Relaxed structures: Imma Zn2SnO4(101) [spinel (111)] on P-3m1 CaO2H2(0001)

2 cells of Zn2SnO4(101) on 6 of CaO2H2(0001), with [1-1-1] along [1-100]; the film is strained by +1.8% and −0.8% in the plane and −0.3% along its normal. The learned potential PET-MAD placed the film on the substrate, for up to three pairs of terminations. DFT then relaxed up to 6 Å on each side of the interface, with the rest of the substrate held and the rest of the film rigid, and the same atoms of each slab alone.

The interface (24 Ca, 48 H, 128 O, 20 Sn and 40 Zn atoms), relaxed in r2SCAN+rVV10:
260
Lattice="0 6.1879 0 -10.7178 0 0 0 0 56" pbc="T T F"
H -8.923 1.021 6.527
H -5.351 1.021 6.527
H -1.778 1.021 6.527
H -10.71 4.114 6.527
H -7.137 4.114 6.527
H -3.564 4.114 6.527
O -8.928 1.023 7.484
O -5.355 1.023 7.484
O -1.782 1.023 7.484
O -10.714 4.117 7.484
O -7.141 4.117 7.484
O -3.569 4.117 7.484
Ca -8.926 3.085 8.617
Ca -5.354 3.085 8.617
Ca -1.781 3.085 8.617
Ca -10.713 6.179 8.617
Ca -7.14 6.179 8.617
Ca -3.567 6.179 8.617
O -10.712 2.055 9.768
O -7.14 2.055 9.768
O -3.567 2.055 9.768
O -8.926 5.149 9.768
O -5.354 5.149 9.768
O -1.781 5.149 9.768
H -7.145 2.052 10.729
H -3.573 2.052 10.729
H 0 2.052 10.729
H -8.931 5.146 10.729
H -5.359 5.146 10.729
H -1.786 5.146 10.729
H -8.934 1.031 11.309
H -5.361 1.031 11.309
H -1.788 1.031 11.309
H -7.147 4.125 11.309
H -3.575 4.125 11.309
H -0.002 4.125 11.309
O -8.931 1.031 12.27
O -5.359 1.031 12.27
O -1.786 1.031 12.27
O -7.145 4.125 12.27
O -3.573 4.125 12.27
O 0 4.125 12.27
Ca -7.145 0 13.419
Ca -3.573 0 13.419
Ca 0 0 13.419
Ca -8.931 3.094 13.419
Ca -5.359 3.094 13.419
Ca -1.786 3.094 13.419
O -7.145 2.063 14.569
O -3.573 2.063 14.569
O 0 2.063 14.569
O -8.931 5.157 14.569
O -5.359 5.157 14.569
O -1.786 5.157 14.569
H -7.145 2.063 15.536
H -3.573 2.063 15.536
H 0 2.063 15.536
H -8.931 5.157 15.536
H -5.359 5.157 15.536
H -1.786 5.157 15.536
H -8.931 1.031 16.033
H -5.359 1.031 16.033
H -1.786 1.031 16.033
H -7.145 4.125 16.033
H -3.573 4.125 16.033
H 0 4.125 16.033
O -8.931 1.031 17
O -5.359 1.031 17
O -1.786 1.031 17
O -7.145 4.125 17
O -3.573 4.125 17
O 0 4.125 17
Ca -7.145 0 18.149
Ca -3.573 0 18.149
Ca 0 0 18.149
Ca -8.931 3.094 18.149
Ca -5.359 3.094 18.149
Ca -1.786 3.094 18.149
O -7.145 2.063 19.298
O -3.573 2.063 19.298
O 0 2.063 19.298
O -8.931 5.157 19.298
O -5.359 5.157 19.298
O -1.786 5.157 19.298
H -0.169 2.046 20.247
H -1.599 5.019 20.235
H -8.929 5.314 20.249
H -7.192 1.975 20.256
H -3.503 2.098 20.258
H -5.459 5.123 20.255
H -1.862 0.85 20.768
H -5.196 1.101 20.824
H -9.103 1.357 20.816
H -3.657 4.159 20.829
H -7.312 3.918 20.865
H -10.477 4.039 20.857
O -1.797 1.024 21.714
O -8.942 1.155 21.743
O -5.27 1.055 21.784
O -7.19 4.078 21.808
O -3.637 4.09 21.791
O -0.018 4.134 21.78
Ca -7.18 0.025 22.7
Ca -1.797 3.067 22.849
Ca -10.677 0.034 22.916
Ca -5.42 3.102 22.914
Ca -3.468 6.126 22.873
Ca -9.011 3.153 23.215
O -0.141 2.059 23.973
O -8.836 5.311 23.977
O -7.109 2.024 24.129
O -1.743 5.126 24.063
O -5.391 5.351 24.069
O -3.757 1.962 24.185
H -7.521 1.439 24.784
H -1.335 4.622 24.807
H -0.264 1.992 24.942
H -5.702 4.924 24.91
H -8.848 5.524 24.936
H -3.506 2.449 25.027
Zn -4.904 0.731 25.277
Zn -1.77 6.041 26.337
Zn -7.114 2.94 26.386
O -0.791 1.47 26.542
O -8.973 2.928 26.502
O -0.819 4.413 26.527
O -6.118 4.573 26.522
O -3.474 2.989 26.609
O -8.769 6.125 26.583
O -3.664 6.076 26.574
O -6.099 1.316 26.651
Zn -9.759 4.513 27.526
Sn -9.736 1.429 27.631
Sn -1.686 2.972 27.642
Sn -4.383 4.484 27.669
Sn -7.075 6.026 27.714
Zn -4.369 1.397 27.949
O -7.993 1.331 28.848
O -10.669 2.897 28.8
O -2.644 4.452 28.831
O -7.997 4.598 28.827
O -5.315 5.957 28.846
O -10.493 6.086 28.798
O -2.589 1.555 28.871
O -5.161 3.015 28.879
Zn -7.058 2.999 29.475
Zn -1.626 6.109 29.457
Zn -8.909 5.975 30.113
Zn -3.472 2.965 30.15
Zn -0.004 2.785 30.806
Zn -5.373 5.881 30.873
O -9.755 1.169 31.447
O -4.394 1.375 31.436
O -1.899 2.819 31.445
O -7.082 2.91 31.444
O -4.396 4.263 31.447
O -9.753 4.469 31.436
O -7.258 5.913 31.445
O -1.723 6.004 31.444
Zn -8.013 1.298 32.591
Sn -2.654 1.297 32.592
Sn -5.333 2.845 32.593
Sn -8.013 4.391 32.592
Zn -2.654 4.392 32.591
Sn -10.692 5.939 32.593
O -6.274 1.426 33.738
O -3.585 2.777 33.741
O -8.77 2.869 33.737
O -0.915 4.52 33.738
O -8.944 5.871 33.741
O -3.411 5.963 33.737
O -0.915 1.219 33.75
O -6.274 4.313 33.75
Zn -10.65 2.907 34.341
Zn -5.291 6.001 34.341
Zn -7.149 2.797 35.046
Zn -1.79 5.891 35.046
Zn -3.644 2.689 35.751
Zn -9.002 5.783 35.751
O -8.021 1.281 36.342
O -2.662 4.375 36.342
O -2.664 1.075 36.354
O -5.526 2.725 36.352
O -10.709 2.817 36.35
O -8.023 4.169 36.354
O -0.167 5.819 36.352
O -5.35 5.91 36.35
Sn -6.28 1.204 37.498
Zn -0.922 1.204 37.498
Sn -8.96 2.751 37.499
Zn -6.281 4.298 37.498
Sn -0.922 4.298 37.498
Sn -3.601 5.845 37.499
O -9.901 1.332 38.644
O -7.212 2.683 38.647
O -1.679 2.776 38.644
O -4.542 4.426 38.644
O -1.853 5.777 38.647
O -7.038 5.87 38.644
O -4.542 1.125 38.657
O -9.901 4.219 38.657
Zn -3.559 2.813 39.247
Zn -8.918 5.907 39.247
Zn -0.058 2.704 39.952
Zn -5.417 5.798 39.952
Zn -7.27 2.595 40.657
Zn -1.912 5.689 40.657
O -0.93 1.187 41.248
O -6.289 4.281 41.248
O -6.29 0.981 41.26
O -9.153 2.631 41.258
O -3.618 2.723 41.256
O -0.931 4.075 41.26
O -3.794 5.725 41.258
O -8.977 5.817 41.256
Sn -9.907 1.11 42.404
Zn -4.549 1.11 42.404
Sn -1.869 2.657 42.406
Zn -9.908 4.204 42.404
Sn -4.548 4.204 42.404
Sn -7.228 5.751 42.406
O -5.306 2.682 43.55
O -10.665 5.776 43.55
O -8.168 1.031 43.563
O -2.81 1.238 43.55
O -0.121 2.589 43.553
O -2.809 4.125 43.563
O -8.169 4.332 43.55
O -5.479 5.683 43.553
Zn -7.186 2.719 44.153
Zn -1.827 5.813 44.153
Zn -3.732 2.575 44.857
Zn -9 5.71 44.889
Zn -0.119 2.488 45.514
Zn -5.588 5.573 45.544
O -9.97 0.873 46.137
O -4.557 1.053 46.126
O -1.993 2.492 46.137
O -4.586 3.971 46.131
O -9.937 4.148 46.121
O -7.227 2.621 46.169
O -7.433 5.6 46.18
O -1.913 5.668 46.234
Zn -2.862 4.046 47.176
Sn -2.852 1.034 47.283
Sn -0.086 5.615 47.27
Sn -5.518 2.546 47.381
Sn -8.17 4.053 47.377
Zn -8.148 0.955 47.51
O -3.688 2.546 48.324
O -6.39 1.101 48.447
O -9.001 2.526 48.395
O -9.136 5.556 48.378
O -6.418 4.027 48.461
O -1.054 4.167 48.535
O -1.127 0.837 48.579
Zn -0.095 2.503 48.608
Zn -5.552 5.668 48.623
O -3.616 5.711 48.559
Zn -2.009 5.471 49.474

The strained slab of Imma Zn2SnO4(101) [spinel (111)] alone (80 O, 20 Sn and 40 Zn atoms), relaxed in r2SCAN+rVV10:
140
Lattice="0 6.1879 0 -10.7178 0 0 0 0 38.4" pbc="T T F"
Zn -4.342 1.401 7.519
Zn -7.145 2.987 7.82
O -3.52 5.947 7.79
Zn -1.618 5.957 7.759
O -6.163 1.37 7.91
O -0.796 1.435 7.948
O -3.444 3.009 7.914
O -0.755 4.356 7.925
O -6.116 4.59 7.924
O -8.964 2.96 7.978
O -8.812 6.131 7.981
Zn -9.732 4.544 8.886
Sn -4.379 4.507 8.941
Sn -9.732 1.435 9.002
Sn -1.661 2.946 8.973
Sn -7.08 6.069 8.983
O -2.639 4.501 10.142
O -7.945 1.347 10.237
Zn -4.458 1.377 10.223
O -10.698 2.869 10.213
O -7.96 4.67 10.222
O -5.327 5.919 10.244
O -10.475 6.098 10.218
O -2.569 1.597 10.307
O -5.156 3.128 10.308
Zn -7.112 3.055 10.85
Zn -1.569 6.143 10.845
Zn -3.304 3.255 11.539
Zn -8.873 6.006 11.475
Zn -10.697 2.783 12.18
Zn -5.414 5.838 12.323
O -9.756 1.168 12.849
O -4.395 1.373 12.837
O -1.9 2.818 12.847
O -7.083 2.909 12.845
O -4.397 4.262 12.849
O -9.754 4.468 12.837
O -7.259 5.912 12.847
O -1.724 6.003 12.845
Zn -8.014 1.296 13.993
Sn -2.655 1.296 13.993
Sn -5.334 2.843 13.995
Sn -8.014 4.39 13.993
Zn -2.655 4.39 13.993
Sn -10.693 5.937 13.995
O -6.275 1.425 15.139
O -3.586 2.776 15.142
O -8.771 2.868 15.139
O -0.916 4.519 15.139
O -8.945 5.87 15.142
O -3.412 5.962 15.139
O -0.916 1.218 15.152
O -6.275 4.312 15.152
Zn -10.651 2.906 15.742
Zn -5.292 6 15.742
Zn -7.15 2.796 16.447
Zn -1.791 5.89 16.447
Zn -3.644 2.687 17.152
Zn -9.003 5.781 17.152
O -8.022 1.28 17.743
O -2.663 4.374 17.743
O -2.664 1.074 17.755
O -5.527 2.724 17.753
O -10.71 2.815 17.752
O -8.024 4.168 17.755
O -0.168 5.818 17.753
O -5.351 5.909 17.752
Sn -6.281 1.202 18.899
Zn -0.923 1.202 18.899
Sn -8.961 2.749 18.901
Zn -6.282 4.296 18.899
Sn -0.923 4.296 18.899
Sn -3.602 5.843 18.901
O -9.902 1.331 20.045
O -7.213 2.682 20.049
O -1.68 2.774 20.045
O -4.543 4.425 20.045
O -1.854 5.776 20.049
O -7.039 5.868 20.045
O -4.543 1.124 20.058
O -9.902 4.218 20.058
Zn -3.56 2.812 20.648
Zn -8.919 5.906 20.648
Zn -0.059 2.702 21.353
Zn -5.418 5.796 21.353
Zn -7.271 2.594 22.058
Zn -1.912 5.688 22.058
O -0.931 1.186 22.65
O -6.29 4.28 22.65
O -6.291 0.98 22.661
O -9.154 2.63 22.659
O -3.619 2.721 22.658
O -0.932 4.074 22.661
O -3.795 5.724 22.659
O -8.977 5.815 22.658
Sn -9.908 1.108 23.806
Zn -4.55 1.109 23.805
Sn -1.87 2.655 23.807
Zn -9.909 4.203 23.805
Sn -4.549 4.202 23.806
Sn -7.229 5.75 23.807
O -8.169 1.03 24.964
O -2.811 1.237 24.951
O -0.121 2.588 24.955
O -5.307 2.68 24.951
O -2.81 4.124 24.964
O -8.169 4.331 24.951
O -5.48 5.682 24.955
O -10.666 5.774 24.951
Zn -7.187 2.718 25.555
Zn -1.828 5.812 25.555
Zn -3.733 2.574 26.259
Zn -9.001 5.709 26.291
Zn -0.12 2.487 26.916
Zn -5.589 5.571 26.945
O -9.97 0.871 27.539
O -4.558 1.052 27.528
O -1.994 2.491 27.538
O -4.587 3.97 27.533
O -9.938 4.147 27.523
O -7.228 2.619 27.57
O -7.434 5.599 27.581
O -1.914 5.667 27.636
Zn -2.863 4.045 28.578
Sn -2.852 1.032 28.685
Sn -0.086 5.614 28.671
Sn -5.519 2.545 28.782
Sn -8.171 4.051 28.779
Zn -8.148 0.953 28.912
O -3.688 2.545 29.726
O -6.391 1.1 29.848
O -9.002 2.525 29.796
O -9.137 5.554 29.78
O -6.419 4.026 29.862
O -1.055 4.165 29.936
O -1.128 0.836 29.98
Zn -0.096 2.502 30.01
Zn -5.553 5.667 30.024
O -3.617 5.71 29.96
Zn -2.01 5.47 30.875
